Relaxed crystal structures

CsPbI3 (Pnma), relaxed in r2SCAN+rVV10:
{"group": "Pnma", "cell": {"a": 10.45, "b": 4.789, "c": 17.746}, "sites": [["Cs", "4c", 0.4167, 0.25, 0.6714], ["Pb", "4c", 0.1602, 0.25, 0.439], ["I", "4c", 0.1617, 0.25, 0.0021], ["I", "4c", 0.2998, 0.25, 0.2861], ["I", "4c", 0.0332, 0.25, 0.6143]]}

CsPbI3 (Pnma), relaxed in r2SCAN+rVV10:
{"group": "Pnma", "cell": {"a": 9.054, "b": 12.467, "c": 8.277}, "sites": [["Cs", "4c", 0.09, 0.25, 0.9608], ["Pb", "4b", 0, 0, 0.5], ["I", "4c", 0.4975, 0.25, 0.0831], ["I", "8d", 0.3101, 0.0393, 0.6789]]}

CsPbI3 (P63/mmc), relaxed in r2SCAN+rVV10:
{"group": "P6_3/mmc", "cell": {"a": 8.491, "c": 7.521}, "sites": [["Cs", "2d", "1/3", "2/3", 0.75], ["Pb", "2a", 0, 0, 0], ["I", "6h", 0.1764, 0.3528, 0.25]]}

CsPbI3 (R-3), relaxed in r2SCAN+rVV10:
{"group": "R-3", "cell": {"a": 8.534, "c": 23.724}, "sites": [["Cs", "6c", 0, 0, 0.3757], ["Pb", "6c", 0, 0, 0.1682], ["I", "18f", 0.3309, 0.0925, 0.2516]]}

CsPbI3 (P-1), relaxed in r2SCAN+rVV10:
{"group": "P-1", "cell": {"a": 8.598, "b": 9.624, "c": 13.997, "alpha": 108.47, "beta": 85.94, "gamma": 117.16}, "sites": [["Cs", "2i", 0.1402, 0.3543, 0.015], ["Cs", "2i", 0.2719, 0.5287, 0.3839], ["Pb", "2i", 0.0818, 0.0421, 0.6662], ["Pb", "2i", 0.4347, 0.9656, 0.1707], ["I", "2i", 0.0869, 0.7024, 0.2383], ["I", "2i", 0.2266, 0.7825, 0.6434], ["I", "2i", 0.2606, 0.2016, 0.4909], ["I", "2i", 0.1564, 0.106, 0.1663], ["I", "2i", 0.3337, 0.7526, 0.9435], ["I", "2i", 0.4346, 0.3007, 0.8148]]}

CsPbI3 (Fddd), relaxed in r2SCAN+rVV10:
{"group": "Fddd", "origin": 2, "cell": {"a": 10.511, "b": 13.948, "c": 27.49}, "sites": [["Cs", "16g", 0.125, 0.125, 0.0441], ["Pb", "16g", 0.125, 0.125, 0.711], ["I", "16e", 0.8341, 0.125, 0.125], ["I", "32h", 0.6508, 0.3576, 0.0427]]}

CsPbI3 (P21/m), relaxed in r2SCAN+rVV10:
{"group": "P2_1/m", "cell": {"a": 6.359, "b": 9.148, "c": 8.452, "beta": 104.89}, "sites": [["Cs", "2e", 0.3702, 0.25, 0.6157], ["Pb", "2e", 0.0023, 0.25, 0.0312], ["I", "2e", 0.5236, 0.25, 0.0859], ["I", "4f", 0.0956, 0.9771, 0.2778]]}
